Relaxed structures from a DFT study of these cases:
- the etch step (*Si)2(*SiCl)GeCl + Cl(g) → Ge-Cl-Si, with the radical bridging the two atoms whose bond has parted (Cl• breaking the Ge-Si dimer bond, from the Ge side) on Si0.5Ge0.5(100)-(2×1), with one Cl on each dimer atom
- the etch step Cl(g) → Cl (on its neighbour Si), with the surface's Ge-Si parted (the first reaction of Cl• near the Ge-Si dimer bond of (*Si)2(*SiCl)GeCl) on Si0.5Ge0.5(100)-(2×1), with one Cl on each dimer atom

They can include metastable forms and reference structures, such as a clean host or a free molecule. Learned potentials proposed many of the starting structures, and made any amorphous part.

A slab (Cl9Ge28H16Si28, net moment 1 μB), relaxed in r2SCAN+rVV10 with the first 32 atoms held:
81
Lattice="11.0667 0 0 0 11.0667 0 0 0 27.5" pbc="T T F"
H 3.596 0.844 6.008
H 9.13 0.837 6.005
H 4.705 1.918 6.013
H 10.255 1.961 6.027
H 0.814 3.578 6.035
H 6.37 3.603 6.013
H 1.926 4.693 6.019
H 7.489 4.716 6.039
H 9.122 6.337 6.039
H 3.593 6.367 6
H 4.722 7.495 6.027
H 10.248 7.492 6.04
H 0.82 9.111 6.042
H 6.348 9.117 6.04
H 1.931 10.231 6.012
H 7.464 10.232 6.009
Ge 2.767 0 6.954
Ge 8.3 0 6.954
Si 0 2.767 6.954
Ge 5.533 2.767 6.954
Ge 2.767 5.533 6.954
Si 8.3 5.533 6.954
Si 0 8.3 6.954
Si 5.533 8.3 6.954
Si 1.383 1.383 8.337
Ge 6.917 1.383 8.337
Si 4.15 4.15 8.337
Ge 9.683 4.15 8.337
Si 1.383 6.917 8.337
Si 6.917 6.917 8.337
Ge 4.15 9.683 8.337
Ge 9.683 9.683 8.337
Si 2.725 2.804 9.668
Si 0.047 5.513 9.698
Ge 5.536 5.533 9.718
Ge 2.754 8.28 9.735
Si 8.258 8.301 9.681
Si 5.546 11.048 9.711
Ge 0.001 0.044 9.757
Ge 8.331 2.744 9.78
Ge 4.114 1.384 10.987
Ge 9.659 6.897 10.985
Si 1.367 4.126 11.12
Si 6.937 4.163 11.062
Si 1.404 9.703 11.057
Si 9.714 1.401 11.216
Ge 4.164 6.923 11.21
Ge 6.904 9.663 11.156
Ge 5.535 2.775 12.368
Si 8.28 5.542 12.374
Ge 11.052 8.325 12.359
Si 2.77 11.057 12.377
Si 0.036 2.766 12.565
Ge 2.73 5.488 12.593
Si 5.538 8.306 12.633
Ge 8.336 11.061 12.611
Si 1.435 1.297 13.825
Si 6.969 6.843 13.85
Si 4.104 9.77 13.848
Ge 6.83 1.414 13.923
Ge 4.223 4.1 13.94
Ge 9.65 4.225 13.859
Ge 1.299 6.972 13.911
Si 9.777 9.632 13.889
Si 5.013 0.448 15.132
Ge 3.267 2.185 15.114
Ge 7.762 3.317 15.132
Si 6.044 5.092 15.136
Si 10.537 6.045 15.133
Ge 8.804 7.796 15.088
Ge 2.249 8.882 15.097
Si 0.481 10.61 15.083
Cl 11.054 0.066 16.997
Cl 2.705 2.693 17.138
Cl 0.016 5.568 17.059
Cl 5.577 5.62 17.052
Cl 2.76 8.383 17.134
Cl 8.249 8.362 17.09
Cl 5.492 11.009 17.053
Cl 8.308 2.815 17.153
Cl 9.36 5.645 19.319

A slab (Cl9Ge28H16Si28, net moment 1 μB), relaxed in r2SCAN+rVV10 with the first 32 atoms held:
81
Lattice="11.0667 0 0 0 11.0667 0 0 0 27.5" pbc="T T F"
H 3.596 0.844 6.008
H 9.13 0.837 6.005
H 4.705 1.918 6.013
H 10.255 1.961 6.027
H 0.814 3.578 6.035
H 6.37 3.603 6.013
H 1.926 4.693 6.019
H 7.489 4.716 6.039
H 9.122 6.337 6.039
H 3.593 6.367 6
H 4.722 7.495 6.027
H 10.248 7.492 6.04
H 0.82 9.111 6.042
H 6.348 9.117 6.04
H 1.931 10.231 6.012
H 7.464 10.232 6.009
Ge 2.767 0 6.954
Ge 8.3 0 6.954
Si 0 2.767 6.954
Ge 5.533 2.767 6.954
Ge 2.767 5.533 6.954
Si 8.3 5.533 6.954
Si 0 8.3 6.954
Si 5.533 8.3 6.954
Si 1.383 1.383 8.337
Ge 6.917 1.383 8.337
Si 4.15 4.15 8.337
Ge 9.683 4.15 8.337
Si 1.383 6.917 8.337
Si 6.917 6.917 8.337
Ge 4.15 9.683 8.337
Ge 9.683 9.683 8.337
Si 2.725 2.804 9.668
Si 0.048 5.513 9.698
Ge 5.537 5.532 9.718
Ge 2.754 8.28 9.734
Si 8.258 8.302 9.682
Si 5.546 11.048 9.711
Ge 0.001 0.044 9.757
Ge 8.331 2.743 9.779
Ge 4.115 1.383 10.987
Ge 9.656 6.895 10.985
Si 1.366 4.125 11.121
Si 6.938 4.162 11.062
Si 1.401 9.702 11.057
Si 9.714 1.401 11.216
Ge 4.164 6.924 11.209
Ge 6.905 9.665 11.158
Ge 5.539 2.773 12.368
Si 8.28 5.54 12.376
Ge 11.055 8.319 12.36
Si 2.77 11.055 12.374
Si 0.032 2.766 12.566
Ge 2.731 5.491 12.587
Si 5.537 8.307 12.632
Ge 8.336 11.064 12.618
Si 1.439 1.3 13.821
Si 6.969 6.846 13.849
Si 4.104 9.773 13.848
Ge 6.829 1.414 13.933
Ge 4.221 4.1 13.93
Ge 9.652 4.228 13.864
Ge 1.29 6.959 13.911
Si 9.77 9.62 13.891
Si 5.007 0.449 15.139
Ge 3.267 2.191 15.112
Ge 7.76 3.324 15.135
Si 6.038 5.095 15.127
Ge 8.813 7.776 15.093
Ge 2.258 8.861 15.091
Si 0.493 10.599 15.063
Si 10.549 6.032 15.152
Cl 10.988 0.059 16.973
Cl 5.556 5.622 17.042
Cl 2.683 2.714 17.118
Cl 11.013 5.54 17.077
Cl 2.763 8.349 17.12
Cl 8.253 8.322 17.106
Cl 5.473 11.002 17.059
Cl 8.279 2.841 17.175
Cl 1.607 11.021 19.274

A slab (Cl9Ge28H16Si28), relaxed in r2SCAN+rVV10 with the first 32 atoms held:
81
Lattice="11.0667 0 0 0 11.0667 0 0 0 27.5" pbc="T T F"
H 3.596 0.844 6.008
H 9.13 0.837 6.005
H 4.705 1.918 6.013
H 10.255 1.961 6.027
H 0.814 3.578 6.035
H 6.37 3.603 6.013
H 1.926 4.693 6.019
H 7.489 4.716 6.039
H 9.122 6.337 6.039
H 3.593 6.367 6
H 4.722 7.495 6.027
H 10.248 7.492 6.04
H 0.82 9.111 6.042
H 6.348 9.117 6.04
H 1.931 10.231 6.012
H 7.464 10.232 6.009
Ge 2.767 0 6.954
Ge 8.3 0 6.954
Si 0 2.767 6.954
Ge 5.533 2.767 6.954
Ge 2.767 5.533 6.954
Si 8.3 5.533 6.954
Si 0 8.3 6.954
Si 5.533 8.3 6.954
Si 1.383 1.383 8.337
Ge 6.917 1.383 8.337
Si 4.15 4.15 8.337
Ge 9.683 4.15 8.337
Si 1.383 6.917 8.337
Si 6.917 6.917 8.337
Ge 4.15 9.683 8.337
Ge 9.683 9.683 8.337
Ge 0.008 0.034 9.749
Si 2.733 2.798 9.671
Si 0.053 5.509 9.691
Ge 5.547 5.524 9.709
Ge 2.739 8.291 9.726
Si 8.252 8.307 9.674
Si 5.538 11.056 9.713
Ge 8.32 2.758 9.773
Ge 4.115 1.384 11.019
Ge 9.656 6.896 10.965
Si 1.372 4.125 11.117
Si 6.931 4.166 11.084
Si 1.401 9.708 11.076
Si 9.719 1.407 11.174
Ge 4.157 6.918 11.166
Ge 6.899 9.669 11.155
Ge 11.041 8.313 12.337
Ge 5.54 2.784 12.401
Si 8.289 5.553 12.351
Si 2.76 11.053 12.397
Si 0.039 2.743 12.53
Ge 8.327 0.037 12.579
Ge 2.755 5.49 12.561
Si 5.499 8.313 12.594
Si 1.426 1.301 13.838
Ge 9.619 4.176 13.792
Si 6.874 6.779 13.774
Si 9.862 9.741 13.819
Ge 1.344 7.007 13.853
Si 4.112 9.773 13.866
Ge 6.831 1.405 13.964
Ge 4.22 4.123 13.967
Ge 8.335 8.288 14.909
Si 4.992 0.458 15.137
Ge 3.271 2.182 15.105
Ge 7.752 3.337 15.128
Si 6.037 5.09 15.145
Si 10.981 5.609 15.077
Ge 2.244 8.904 15.09
Si 0.509 10.636 15.105
Cl 9.698 6.819 16.336
Cl 0.92 4.591 16.51
Cl 7.485 9.133 16.674
Cl 10.968 0.071 17.001
Cl 5.585 5.715 17.047
Cl 5.258 0.137 17.143
Cl 2.695 8.315 17.128
Cl 2.926 2.409 17.24
Cl 8.381 2.948 17.167
